Relaxed structures: Cmcm SrSn(010) on Fm-3m Cu(111)

1 cell of SrSn(010) on 4 of Cu(111), with [001] along [1-21]; the film is strained by −0.4% and −2.8% in the plane and +0.9% along its normal. The learned potential PET-MAD placed the film on the substrate, for up to three pairs of terminations. DFT then relaxed up to 6 Å on each side of the interface, with the rest of the substrate held and the rest of the film rigid, and the same atoms of each slab alone.

The strained slab of Cmcm SrSn(010) alone (4 Sn and 4 Sr atoms), relaxed in r2SCAN+rVV10:
8
Lattice="0 4.3716 0 -5.0479 0 0 0 0 22.4" pbc="T T F"
Sr -3.76 2.208 6.549
Sn -1.236 0.021 7.129
Sn -1.238 2.207 9.097
Sr -3.762 0.02 9.837
Sr -1.242 2.197 12.557
Sn -3.766 0.014 13.282
Sn -3.761 2.198 15.253
Sr -1.235 0.011 15.787
